Relaxed point defects in Mg2Cd2TeSe3 (C2)

Each is one defect in a periodic cell, named by the atoms that it adds and removes. Nearby atoms may have rearranged, and its site needn't be the most stable one. Unless it was free, the lattice is the bulk crystal's, which may come from another functional.

Na in place of one Cd atom (Cd23Mg24NaSe36Te12, charge -1), relaxed in r2SCAN+rVV10:
96
Lattice="1.3646 9.1919 10.9788 -1.3646 9.1919 -10.9788 -13.672 6.128 -0.0172" pbc="T T T"
Mg -7.471 12.261 -8.78
Mg -14.359 15.328 -8.829
Se -2.785 10.493 -8.317
Se -9.564 13.629 -8.236
Mg -4.828 9.189 -7.706
Mg -11.662 12.284 -7.674
Se -6.811 10.638 -6.909
Se -13.636 13.733 -6.929
Na -1.839 12.012 -6.25
Cd -1.993 6.023 -6.208
Cd -8.825 9.06 -6.213
Cd -8.845 15.186 -6.205
Te -4.109 7.687 -5.482
Te -10.949 10.731 -5.502
Te -4.06 13.774 -5.499
Te -10.966 16.859 -5.512
Cd -6.167 12.161 -4.783
Cd -13.088 15.196 -4.736
Se -1.401 4.528 -4.068
Se -8.231 7.587 -4.061
Se -8.253 13.704 -4.061
Se -1.402 10.578 -3.935
Mg -3.382 9.184 -3.263
Mg -10.221 12.25 -3.309
Mg -3.419 15.304 -3.348
Mg -10.235 18.393 -3.343
Se -5.484 10.562 -2.75
Se -12.316 19.75 -2.771
Se -12.295 13.615 -2.747
Se -5.482 16.713 -2.74
Mg -0.72 6.132 -2.173
Mg -7.554 9.199 -2.183
Mg -0.725 12.233 -2.159
Mg -7.565 15.332 -2.199
Se -2.727 7.54 -1.4
Se -9.552 10.627 -1.432
Se -2.706 13.72 -1.428
Se -9.54 16.8 -1.45
Cd -11.568 15.202 -0.753
Cd -11.563 21.281 -0.754
Cd -4.739 5.947 -0.693
Cd -11.584 9.041 -0.711
Cd -4.717 12.107 -0.74
Cd -4.728 18.248 -0.718
Te -0.018 4.6 0.002
Te -6.842 7.654 -0.009
Te -6.837 13.788 -0.022
Te -13.659 16.872 0.032
Te -6.835 19.937 0.007
Te -13.658 22.968 -0.035
Cd -2.111 2.878 0.717
Cd -8.956 5.982 0.724
Cd -2.09 9.034 0.718
Cd -8.943 12.109 0.707
Cd -2.109 15.183 0.712
Cd -8.946 18.254 0.711
Se -4.127 4.506 1.442
Se -10.968 7.576 1.431
Se -4.111 10.648 1.415
Se -10.943 13.747 1.386
Se -4.16 16.746 1.417
Se -10.964 19.848 1.429
Mg -6.091 9.195 2.158
Mg -12.918 12.284 2.15
Mg -6.139 15.311 2.169
Mg -12.945 18.4 2.203
Se -1.369 7.489 2.739
Se -8.156 10.571 2.721
Se -8.208 16.705 2.737
Se -1.363 13.648 2.755
Mg -10.27 9.244 3.283
Mg -3.447 12.268 3.297
Mg -10.285 15.327 3.302
Mg -3.449 6.103 3.36
Se -5.455 7.583 4.04
Se -12.179 10.73 3.981
Se -5.438 13.711 4.055
Se -12.278 16.764 4.068
Cd -0.63 9.014 4.775
Cd -7.469 12.12 4.762
Te -2.738 10.722 5.467
Te -9.552 13.82 5.496
Cd -4.851 9.039 6.192
Cd -11.674 12.1 6.153
Cd -4.835 15.185 6.207
Cd -11.685 18.238 6.211
Se -0.027 7.565 6.925
Se -6.87 10.647 6.909
Mg -2.025 12.264 7.643
Mg -8.847 15.335 7.675
Se -4.111 13.624 8.228
Se -10.944 16.69 8.231
Mg 0.636 9.184 8.791
Mg -6.192 12.256 8.792
Se -1.353 10.646 9.506
Se -8.172 13.707 9.545

Cu in place of one Cd atom (Cd11CuMg12Se18Te6, charge +3), relaxed in r2SCAN+rVV10:
48
Lattice="4.1003 -9.1919 5.4937 4.1003 9.1919 5.4937 -5.4714 0 10.9702" pbc="T T T"
Mg 0.798 -0.034 2.243
Se 1.412 -1.659 4.102
Cu -0.925 1.723 4.894
Te 4.068 1.552 5.503
Te 4.093 -4.565 5.57
Cd 1.941 -6.183 6.192
Cd 1.981 -0.144 6.186
Cd 2.088 6.167 6.413
Se -0.088 1.421 7.001
Mg 4.813 -2.851 7.574
Mg 4.798 3.099 7.689
Mg -2.031 -0.12 7.789
Se 2.709 -7.865 8.197
Se 2.734 -1.584 8.302
Se 2.726 4.457 8.266
Mg 0.71 -3.031 8.592
Mg 0.608 3.179 8.8
Se -1.255 -1.764 9.609
Se 5.527 1.514 9.567
Se 5.383 -4.401 9.654
Te 2.972 -4.93 10.328
Cd 3.461 0.044 10.28
Cd 3.461 5.986 10.293
Te 1.271 1.591 10.946
Te 1.375 7.715 10.978
Cd -0.748 -0.157 11.686
Cd -0.793 6.061 11.674
Se 4.055 -1.537 12.352
Se -2.774 1.435 12.396
Se 3.977 4.471 12.441
Mg 1.885 3.147 13.147
Mg 2.216 -3.006 13.237
Se 0.031 -1.781 13.62
Se 0.05 -7.805 13.748
Se -0.214 4.503 13.742
Mg -2.052 -3.089 14.318
Mg 4.659 0.011 14.295
Mg -2.206 2.999 14.295
Se 2.69 1.499 14.964
Se 2.707 -4.655 15.05
Cd 0.659 -0.167 15.633
Cd 0.735 5.943 15.736
Cd 0.694 -6.249 15.8
Te -1.308 7.723 16.478
Cd 2.93 2.571 17.298
Se 1.353 -1.475 17.859
Se 1.342 4.527 17.898
Mg 2.022 0.043 19.815

Cu in place of one Cd atom (Cd23CuMg24Se36Te12, charge -1), loosely relaxed in r2SCAN+rVV10:
96
Lattice="1.3646 9.1919 10.9788 -1.3646 9.1919 -10.9788 -13.672 6.128 -0.0172" pbc="T T T"
Mg -7.472 12.27 -8.802
Mg -14.371 15.392 -8.758
Se -9.569 13.635 -8.251
Se -2.698 10.671 -8.075
Mg -4.76 9.249 -7.678
Mg -11.666 12.278 -7.688
Se -6.8 10.648 -6.926
Se -13.643 13.717 -6.931
Cd -1.994 5.994 -6.213
Cd -8.812 9.064 -6.224
Cu -1.965 12.076 -6.212
Cd -8.835 15.18 -6.209
Te -3.909 13.676 -5.559
Te -4.109 7.662 -5.489
Te -10.936 10.734 -5.511
Te -10.936 16.845 -5.502
Cd -6.099 12.176 -4.815
Cd -13.129 15.237 -4.765
Se -1.449 10.742 -4.209
Se -1.392 4.519 -4.061
Se -8.232 7.582 -4.073
Se -8.204 13.698 -4.077
Mg -3.39 15.271 -3.396
Mg -3.333 9.254 -3.348
Mg -10.212 12.276 -3.329
Mg -10.23 18.385 -3.326
Se -5.463 10.569 -2.766
Se -12.305 13.639 -2.776
Se -5.451 16.678 -2.757
Se -12.308 19.769 -2.767
Mg -0.743 12.245 -2.277
Mg -0.714 6.141 -2.175
Mg -7.542 9.208 -2.199
Mg -7.548 15.321 -2.197
Se -2.708 7.601 -1.455
Se -9.542 10.647 -1.448
Se -2.703 13.716 -1.443
Se -9.544 16.766 -1.438
Cd -4.712 5.993 -0.708
Cd -11.576 9.056 -0.725
Cd -4.717 12.107 -0.742
Cd -11.58 15.163 -0.726
Cd -4.713 18.23 -0.731
Cd -11.591 21.316 -0.747
Te -0.017 4.605 -0.006
Te -6.841 7.666 -0.014
Te -0.011 10.745 -0.037
Te -6.836 13.79 0
Te 0.002 16.883 0.033
Te -6.831 19.917 -0.009
Cd -8.96 5.999 0.711
Cd -2.102 9.044 0.712
Cd -8.955 12.105 0.718
Cd -2.106 15.18 0.693
Cd -8.948 18.245 0.706
Cd -2.079 2.872 0.814
Se -4.122 4.526 1.427
Se -10.973 7.584 1.419
Se -4.138 10.643 1.427
Se -10.993 13.69 1.428
Se -4.118 16.787 1.44
Se -10.972 19.846 1.407
Mg -12.963 18.389 2.137
Mg -6.128 9.187 2.181
Mg -12.967 12.198 2.222
Mg -6.109 15.337 2.175
Se -1.373 7.504 2.734
Se -8.23 10.545 2.744
Se -1.372 13.633 2.734
Se -8.207 16.697 2.735
Mg -10.368 9.22 3.327
Mg -3.455 12.262 3.304
Mg -10.291 15.315 3.294
Mg -3.42 6.078 3.373
Se -12.281 16.779 4.028
Se -5.428 7.566 4.053
Se -12.428 10.525 4.072
Se -5.446 13.709 4.057
Cd -0.626 9.033 4.769
Cd -7.479 12.109 4.757
Te -2.731 10.737 5.496
Te -9.595 13.778 5.48
Cd -11.73 12.038 6.108
Cd -4.84 9.036 6.202
Cd -4.83 15.184 6.205
Cd -11.676 18.242 6.187
Se -0.023 7.579 6.923
Se -6.863 10.645 6.914
Mg -8.858 15.323 7.646
Mg -2.01 12.262 7.69
Se -4.101 13.637 8.238
Se -10.94 16.696 8.217
Mg 0.645 9.189 8.806
Mg -6.189 12.267 8.795
Se -8.181 13.715 9.536
Se -1.33 10.653 9.571

Cu in place of one Cd atom (Cd23CuMg24Se36Te12, charge +1, atomic moments summing to 1.4 μB), loosely relaxed in r2SCAN+rVV10:
96
Lattice="1.3646 9.1919 10.9788 -1.3646 9.1919 -10.9788 -13.672 6.128 -0.0172" pbc="T T T"
Mg -7.508 12.259 -8.836
Mg -14.341 15.401 -8.747
Se -9.587 13.63 -8.258
Se -2.705 10.752 -8.058
Mg -11.676 12.271 -7.688
Mg -4.796 9.249 -7.649
Se -6.821 10.656 -6.942
Se -13.669 13.722 -6.926
Cd -2.003 5.964 -6.207
Cd -8.847 9.047 -6.22
Cu -1.885 12.049 -6.182
Cd -8.838 15.159 -6.229
Te -3.9 13.608 -5.572
Te -4.103 7.668 -5.5
Te -10.943 10.743 -5.507
Te -10.939 16.864 -5.487
Cd -6.16 12.073 -4.79
Cd -13.082 15.215 -4.796
Se -1.486 10.741 -4.191
Se -1.396 4.512 -4.057
Se -8.241 7.568 -4.081
Se -8.165 13.698 -4.095
Mg -3.385 9.207 -3.321
Mg -10.204 12.283 -3.339
Mg -3.326 15.269 -3.324
Mg -10.213 18.388 -3.292
Se -12.309 13.657 -2.786
Se -5.428 16.628 -2.799
Se -5.468 10.563 -2.738
Se -12.31 19.767 -2.741
Mg -0.711 6.143 -2.196
Mg -7.568 9.196 -2.198
Mg -0.729 12.258 -2.212
Mg -7.538 15.31 -2.187
Se -9.543 10.663 -1.452
Se -2.697 7.594 -1.447
Se -2.706 13.69 -1.413
Se -9.539 16.741 -1.436
Cd -4.723 18.202 -0.756
Cd -4.733 6.009 -0.745
Cd -11.56 9.058 -0.749
Cd -4.739 12.099 -0.698
Cd -11.564 15.148 -0.717
Cd -11.58 21.335 -0.705
Te -0.002 4.61 -0.01
Te -6.845 7.675 -0.007
Te -0.009 10.719 -0.032
Te -6.833 13.798 0.012
Te -6.831 19.889 -0.037
Te -0.021 16.905 0.053
Cd -2.099 2.931 0.741
Cd -8.956 5.994 0.703
Cd -2.122 9.049 0.716
Cd -8.938 12.096 0.719
Cd -2.114 15.177 0.734
Cd -8.951 18.229 0.706
Se -4.146 4.514 1.401
Se -10.98 7.594 1.411
Se -4.15 10.623 1.446
Se -10.974 13.672 1.43
Se -4.111 16.806 1.441
Se -10.974 19.834 1.411
Mg -12.963 18.385 2.146
Mg -6.129 9.162 2.205
Mg -12.976 12.24 2.179
Mg -6.107 15.346 2.187
Se -1.365 7.512 2.746
Se -1.377 13.617 2.741
Se -8.21 16.689 2.737
Se -8.234 10.536 2.751
Mg -3.405 6.085 3.279
Mg -10.348 9.192 3.315
Mg -3.462 12.252 3.31
Mg -10.297 15.316 3.287
Se -12.276 16.775 4.029
Se -5.4 7.515 4.075
Se -12.455 10.548 4.072
Se -5.45 13.704 4.053
Cd -0.623 9.064 4.768
Cd -7.461 12.09 4.758
Te -2.732 10.734 5.504
Te -9.603 13.745 5.458
Cd -4.831 9.038 6.2
Cd -11.712 12.059 6.181
Cd -4.847 15.17 6.198
Cd -11.682 18.242 6.184
Se -0.02 7.571 6.915
Se -6.857 10.627 6.909
Mg -8.87 15.31 7.648
Mg -2.018 12.268 7.69
Se -4.108 13.637 8.227
Se -10.941 16.694 8.21
Mg 0.648 9.206 8.807
Mg -6.192 12.261 8.783
Se -8.187 13.709 9.534
Se -1.339 10.644 9.577

Cu in place of one Cd atom (Cd23CuMg24Se36Te12, atomic moments summing to 0.7 μB), relaxed in r2SCAN+rVV10:
96
Lattice="1.3646 9.1919 10.9788 -1.3646 9.1919 -10.9788 -13.672 6.128 -0.0172" pbc="T T T"
Mg -7.494 12.256 -8.82
Mg -14.372 15.389 -8.764
Se -9.576 13.633 -8.254
Se -2.726 10.7 -8.07
Mg -4.779 9.223 -7.666
Mg -11.668 12.273 -7.688
Se -6.804 10.64 -6.941
Se -13.658 13.723 -6.934
Cd -1.993 5.972 -6.213
Cd -8.829 9.045 -6.223
Cu -1.911 12.056 -6.209
Cd -8.831 15.166 -6.22
Te -4.099 7.653 -5.492
Te -10.93 10.737 -5.51
Te -3.875 13.641 -5.548
Te -10.934 16.86 -5.502
Cd -6.112 12.078 -4.806
Cd -13.103 15.235 -4.798
Se -1.468 10.767 -4.18
Se -1.387 4.512 -4.06
Se -8.228 7.578 -4.074
Se -8.147 13.691 -4.099
Mg -3.348 9.213 -3.336
Mg -10.191 12.285 -3.343
Mg -3.317 15.287 -3.34
Mg -10.21 18.387 -3.317
Se -12.301 13.657 -2.794
Se -5.423 16.644 -2.787
Se -12.29 19.773 -2.759
Se -5.449 10.556 -2.744
Mg -0.699 6.135 -2.187
Mg -7.55 9.201 -2.195
Mg -0.714 12.27 -2.234
Mg -7.525 15.305 -2.194
Se -9.539 10.66 -1.453
Se -9.525 16.751 -1.451
Se -2.689 7.593 -1.447
Se -2.691 13.705 -1.423
Cd -4.724 5.997 -0.727
Cd -11.56 9.058 -0.733
Cd -4.719 12.108 -0.721
Cd -11.562 15.163 -0.733
Cd -4.71 18.213 -0.742
Cd -11.578 21.324 -0.729
Te -13.673 16.859 -0.056
Te 0.001 4.606 -0.002
Te -6.843 7.669 -0.005
Te -6.829 13.784 0.002
Te -0.008 16.888 0.038
Te -6.826 19.897 -0.027
Cd -8.965 6 0.712
Cd -2.11 9.063 0.709
Cd -8.944 12.103 0.717
Cd -2.101 15.181 0.717
Cd -8.944 18.232 0.699
Cd -2.085 2.901 0.773
Se -4.134 4.511 1.417
Se -10.989 7.594 1.427
Se -4.149 10.637 1.438
Se -10.978 13.688 1.423
Se -4.113 16.785 1.434
Se -10.963 19.84 1.406
Mg -12.954 18.389 2.139
Mg -6.132 9.174 2.201
Mg -12.973 12.237 2.19
Mg -6.105 15.332 2.173
Se -1.362 7.525 2.743
Se -1.368 13.622 2.736
Se -8.202 16.69 2.727
Se -8.245 10.539 2.751
Mg -3.394 6.083 3.303
Mg -10.38 9.217 3.327
Mg -3.455 12.26 3.308
Mg -10.287 15.318 3.288
Se -12.268 16.783 4.027
Se -5.4 7.529 4.07
Se -12.463 10.576 4.102
Se -5.447 13.703 4.051
Cd -0.616 9.067 4.777
Cd -7.468 12.1 4.756
Te -2.728 10.739 5.499
Te -9.58 13.776 5.468
Cd -4.824 9.037 6.201
Cd -11.696 12.083 6.16
Cd -4.839 15.17 6.2
Cd -11.669 18.24 6.187
Se -0.007 7.6 6.925
Se -6.852 10.632 6.905
Mg -8.853 15.32 7.649
Mg -2.008 12.262 7.691
Se -4.101 13.632 8.233
Se -10.93 16.7 8.219
Mg 0.657 9.208 8.818
Mg -6.189 12.259 8.787
Se -8.176 13.713 9.538
Se -1.331 10.647 9.576

As in place of one Se atom (AsCd12Mg12Se17Te6, charge +3), loosely relaxed in r2SCAN+rVV10:
48
Lattice="4.1003 -9.1919 5.4937 4.1003 9.1919 5.4937 -5.4714 0 10.9702" pbc="T T T"
Mg 0.108 -0.501 2.598
Se 1.489 -1.758 4.225
Te 4.099 7.835 5.534
Cd 2.012 -6.394 6.13
Cd 1.97 -0.045 6.218
Cd 2.006 6.041 6.205
Se -0.019 1.537 6.99
Mg 4.713 2.981 7.522
Mg 4.751 -3.138 7.598
Mg -1.945 0.013 7.636
Se 2.661 -1.733 8.162
Se 2.78 4.481 8.204
Se 2.697 -7.737 8.302
Mg 0.644 -3.206 8.741
Mg 0.756 3.128 8.787
Se -1.341 -1.718 9.442
Se 5.247 1.407 9.532
Se 5.461 -4.591 9.56
Se -1.051 4.648 9.947
Cd 3.675 -0.564 10.232
Cd 3.496 -6.226 10.325
Cd 3.54 5.823 10.352
Te 1.594 7.752 10.868
Te 1.37 -4.564 11.066
Te 0.718 1.678 11.224
As -1.698 2.785 11.407
Cd -0.793 -6.23 11.555
Cd -0.216 -0.932 11.575
Cd -0.556 6.454 11.969
Se 4.099 4.329 12.417
Se 3.987 -1.672 12.553
Se -0.195 -8.145 13.32
Mg 2.004 3.177 13.259
Mg 2.043 -3.222 13.363
Se 0.002 -1.846 13.931
Se 0.154 4.781 13.867
Mg -1.97 3.508 14.204
Mg 4.689 0.106 14.309
Mg -2.086 -3.25 14.373
Se 2.667 1.456 14.98
Cd 0.384 -6.851 15.378
Cd 0.68 -0.057 15.792
Cd 0.749 6.084 16.045
Te -1.497 1.612 16.185
Te -1.229 -4.863 16.455
Se 1.204 -1.618 17.871
Se 1.304 4.416 17.979
Mg 1.774 -0.015 19.75

As in place of one Se atom (AsCd12Mg12Se17Te6, charge +2, atomic moments summing to 0.6 μB), loosely relaxed in r2SCAN+rVV10:
48
Lattice="4.1003 -9.1919 5.4937 4.1003 9.1919 5.4937 -5.4714 0 10.9702" pbc="T T T"
Mg 0.985 -0.02 2.349
Se 1.489 4.551 4.074
Se 1.675 -1.641 4.153
Te 4.105 -4.821 5.647
Te 4.095 7.797 5.653
Cd 1.758 -6.235 6.151
Cd 2.072 5.973 6.245
Cd 2.08 -0.099 6.281
Se 0.139 1.535 7.058
Mg -1.889 0.126 7.617
Mg 4.809 -3.079 7.697
Mg 4.858 3.095 7.718
Se 2.71 -1.762 8.204
Se 2.792 4.496 8.305
As 2.683 -8.172 8.666
Mg 0.622 -3.069 8.803
Mg 0.756 3.12 8.951
Se -1.363 -1.588 9.468
Se -1.355 4.483 9.515
Se 5.481 1.403 9.568
Cd 3.436 -0.202 10.16
Cd 3.656 6.112 10.173
Cd 3.702 -6.282 10.372
Te 1.8 8.357 10.38
Te 1.387 -4.757 10.856
Te 1.408 1.49 11.053
Cd -0.768 -6.312 11.695
Cd -0.714 -0.219 11.674
Cd -1.179 5.791 11.729
Se 4.008 -1.746 12.253
Se -2.635 1.472 12.438
Se 3.947 4.615 12.371
Mg 2.064 -3.179 13.053
Mg 1.957 3.185 13.14
Se 0.025 -7.892 13.661
Se 0.032 -1.795 13.683
Se -0.025 4.646 13.746
Mg 4.237 0.156 13.843
Mg -1.998 3.1 14.318
Mg -1.949 -3.231 14.388
Se 2.552 1.563 15.015
Cd 0.761 -6.415 15.727
Cd 0.629 -0.166 15.658
Cd 0.739 6.097 15.87
Te -1.337 1.592 16.504
Se 1.271 -1.537 17.882
Se 1.371 4.524 17.918
Mg 2.044 -0.007 19.824

As in place of one Se atom (AsCd12Mg12Se17Te6, charge +1), relaxed in r2SCAN+rVV10:
48
Lattice="4.1003 -9.1919 5.4937 4.1003 9.1919 5.4937 -5.4714 0 10.9702" pbc="T T T"
Mg 0.701 -0.084 2.434
Se 1.299 -1.904 4.109
Te 4.111 -4.663 5.576
Cd 1.854 -0.296 6.134
Cd 1.948 -6.356 6.166
Cd 2.065 6.157 6.259
Se -0.023 1.441 6.846
Mg 4.83 3.168 7.645
Mg 4.784 -2.972 7.681
Mg -1.952 -0.016 7.686
Se 2.694 4.384 8.138
Se 2.718 -7.825 8.226
Se 2.693 -1.653 8.217
Mg 0.631 -3.044 8.832
Mg 0.67 2.966 8.762
Se 5.437 1.466 9.43
Se -1.188 4.577 9.541
Se 5.41 -4.469 9.643
Se -1.249 -1.493 9.652
Cd 3.49 -6.261 10.201
Cd 3.406 -0.106 10.243
Cd 3.352 5.763 10.321
Te 1.382 -4.619 10.97
Te 1.313 1.534 11.012
Te 1.426 7.685 10.963
Cd -0.723 -6.324 11.617
Cd -0.721 6.117 11.702
Cd -0.779 -0.11 11.943
Se 4.105 -1.508 12.392
Se 4.085 4.447 12.488
Mg 2.228 -3.073 13.088
Mg 2.057 3.052 13.177
As -2.565 1.299 13.28
Se 0.028 -7.844 13.678
Se 0.067 -1.921 13.718
Se 0.112 4.624 13.732
Mg -2.121 3.622 14.193
Mg -2.088 -3.162 14.301
Mg 4.729 0.049 14.319
Se 2.678 1.401 15.036
Cd 0.687 -5.896 15.239
Cd 0.729 -0.294 15.668
Te -1.623 1.288 15.849
Cd 0.834 6.127 15.783
Te -1.269 7.799 16.522
Se 1.356 4.473 17.829
Se 1.315 -1.559 17.923
Mg 2.014 0.048 19.809

As in place of one Se atom (AsCd24Mg24Se35Te12, charge -1), relaxed in r2SCAN+rVV10:
96
Lattice="1.3646 9.1919 10.9788 -1.3646 9.1919 -10.9788 -13.672 6.128 -0.0172" pbc="T T T"
Mg -7.474 12.265 -8.802
Mg -14.317 15.347 -8.817
Se -9.541 13.628 -8.269
Se -2.774 10.557 -8.235
Mg -4.839 9.192 -7.674
Mg -11.644 12.308 -7.698
Se -6.82 10.635 -6.922
Se -13.667 13.693 -6.927
Cd -1.998 5.976 -6.21
Cd -8.849 9.049 -6.206
Cd -1.98 12.107 -6.239
Cd -8.853 15.171 -6.247
Te -4.11 7.663 -5.49
Te -10.953 10.745 -5.522
Te -4.102 13.793 -5.499
Te -10.914 16.879 -5.478
Cd -6.218 12.113 -4.779
Cd -13.029 15.189 -4.816
Se -1.397 4.513 -4.065
Se -8.24 7.583 -4.062
Se -1.393 10.651 -4.068
Se -8.236 13.718 -4.08
Mg -3.385 9.209 -3.316
Mg -10.216 12.257 -3.326
Mg -3.38 15.323 -3.318
Mg -10.214 18.393 -3.307
Se -5.48 10.561 -2.76
Se -12.302 13.639 -2.778
Se -5.468 16.691 -2.756
Se -12.296 19.772 -2.747
Mg -0.71 6.133 -2.187
Mg -7.566 9.19 -2.16
Mg -0.71 12.267 -2.191
Mg -7.558 15.323 -2.195
Se -2.697 7.588 -1.452
Se -9.562 10.64 -1.467
Se -2.716 13.693 -1.443
Se -9.538 16.774 -1.425
Cd -4.725 5.991 -0.722
Cd -4.739 12.098 -0.73
Cd -11.561 15.159 -0.735
Cd -4.717 18.236 -0.728
Cd -11.545 21.352 -0.737
Cd -11.518 8.938 -0.6
Te -13.659 10.732 -0.059
Te -6.833 7.63 -0.014
Te -6.845 13.789 -0.011
Te -0.023 16.844 0.001
Te -13.668 16.858 -0.023
Te -6.824 19.915 -0.007
Cd -2.06 2.934 0.713
Cd -2.106 9.037 0.709
Cd -8.954 12.063 0.685
Cd -2.106 15.17 0.702
Cd -8.947 18.252 0.719
Cd -9.088 6.077 0.762
Se -4.116 4.505 1.416
Se -4.13 10.635 1.421
Se -10.964 13.692 1.414
Se -4.138 16.76 1.425
Se -10.964 19.858 1.414
As -11.002 7.585 1.49
Mg -6.136 9.18 2.139
Mg -12.96 12.225 2.138
Mg -6.128 15.318 2.169
Mg -12.948 18.403 2.154
Se -1.362 7.494 2.737
Se -8.179 10.587 2.749
Se -1.377 13.622 2.737
Se -8.211 16.691 2.738
Mg -3.457 6.131 3.29
Mg -10.281 9.196 3.276
Mg -3.459 12.253 3.298
Mg -10.295 15.311 3.293
Se -5.446 7.579 4.036
Se -12.279 16.775 4.024
Se -12.275 10.667 4.062
Se -5.432 13.717 4.055
Cd -0.62 9.038 4.762
Cd -7.46 12.118 4.77
Te -2.734 10.723 5.483
Te -9.566 13.802 5.486
Cd -4.85 9.036 6.186
Cd -11.681 12.117 6.197
Cd -4.854 15.177 6.217
Cd -11.675 18.237 6.189
Se -0.034 7.591 6.927
Se -6.855 10.643 6.918
Mg -2.005 12.25 7.67
Mg -8.87 15.334 7.692
Se -4.087 13.619 8.226
Se -10.946 16.724 8.208
Mg 0.675 9.207 8.802
Mg -6.184 12.268 8.793
Se -8.147 13.711 9.54
Se -1.331 10.639 9.55

As in place of one Se atom (AsCd24Mg24Se35Te12, atomic moments summing to 0.5 μB), relaxed in r2SCAN+rVV10:
96
Lattice="1.3646 9.1919 10.9788 -1.3646 9.1919 -10.9788 -13.672 6.128 -0.0172" pbc="T T T"
Mg -7.477 12.264 -8.817
Mg -14.27 15.253 -8.698
Se -9.575 13.628 -8.287
Se -2.689 10.554 -8.225
Mg -4.792 9.203 -7.673
Mg -11.628 12.232 -7.684
Se -6.788 10.649 -6.938
Se -13.622 13.63 -6.858
Cd -8.839 15.177 -6.262
Cd -2.014 5.945 -6.177
Cd -8.804 9.041 -6.226
Cd -1.998 12.112 -6.199
Te -4.098 7.661 -5.489
Te -10.915 10.71 -5.503
Te -4.103 13.798 -5.492
Te -10.952 16.864 -5.53
Cd -6.205 12.109 -4.781
Cd -13.037 15.181 -4.763
Se -8.222 7.58 -4.072
Se -1.397 10.64 -4.054
Se -8.224 13.731 -4.103
Se -1.39 4.497 -4.031
Mg -10.22 12.3 -3.359
Mg -3.375 9.183 -3.303
Mg -3.38 15.33 -3.309
Mg -10.218 18.387 -3.331
Se -5.455 10.562 -2.751
Se -5.464 16.699 -2.756
Se -12.31 19.747 -2.761
Se -12.314 13.629 -2.743
Mg -7.547 9.202 -2.196
Mg -0.724 12.259 -2.179
Mg -7.549 15.328 -2.204
Mg -0.715 6.112 -2.149
Se -9.498 10.71 -1.493
Se -9.542 16.768 -1.454
Se -2.722 7.559 -1.416
Se -2.698 13.72 -1.425
Cd -4.768 5.984 -0.709
Cd -11.412 9.044 -0.709
Cd -4.727 12.116 -0.727
Cd -11.564 15.179 -0.727
Cd -4.719 18.234 -0.722
Cd -11.57 21.285 -0.735
Te -6.911 7.631 -0.003
Te -13.616 10.691 -0.01
Te -0.009 10.727 0.003
Te -6.827 13.807 -0.014
Te -6.832 19.914 -0.013
Te -13.634 23.008 0.015
Cd -9.084 5.91 0.627
Cd -2.073 2.919 0.732
Cd -2.121 9.046 0.718
Cd -8.941 12.124 0.695
Cd -2.085 15.185 0.723
Cd -8.937 18.23 0.699
Se -4.114 4.509 1.42
As -10.945 7.594 1.42
Se -4.156 10.631 1.416
Se -10.966 13.713 1.417
Se -4.111 16.776 1.43
Se -10.964 19.822 1.413
Mg -6.156 9.187 2.152
Mg -12.962 12.271 2.155
Mg -6.103 15.329 2.17
Mg -12.957 18.384 2.167
Se -1.373 7.508 2.742
Se -8.228 10.576 2.726
Se -1.372 13.622 2.746
Se -8.194 16.691 2.728
Mg -3.453 6.13 3.297
Mg -10.365 9.287 3.327
Mg -3.462 12.249 3.295
Mg -10.287 15.333 3.289
Se -5.444 7.579 4.025
Se -5.437 13.707 4.047
Se -12.278 16.772 4.047
Se -12.329 10.71 4.092
Cd -7.463 12.111 4.748
Cd -0.627 9.045 4.777
Te -2.734 10.735 5.488
Te -9.567 13.8 5.462
Cd -4.836 9.032 6.179
Cd -11.679 12.152 6.233
Cd -4.844 15.17 6.2
Cd -11.673 18.233 6.201
Se -6.86 10.625 6.883
Se -0.033 7.609 6.954
Mg -8.856 15.332 7.64
Mg -2.016 12.25 7.685
Se -4.098 13.63 8.227
Se -10.914 16.716 8.237
Mg 0.672 9.226 8.823
Mg -6.161 12.225 8.76
Se -8.178 13.641 9.453
Se -1.335 10.645 9.568
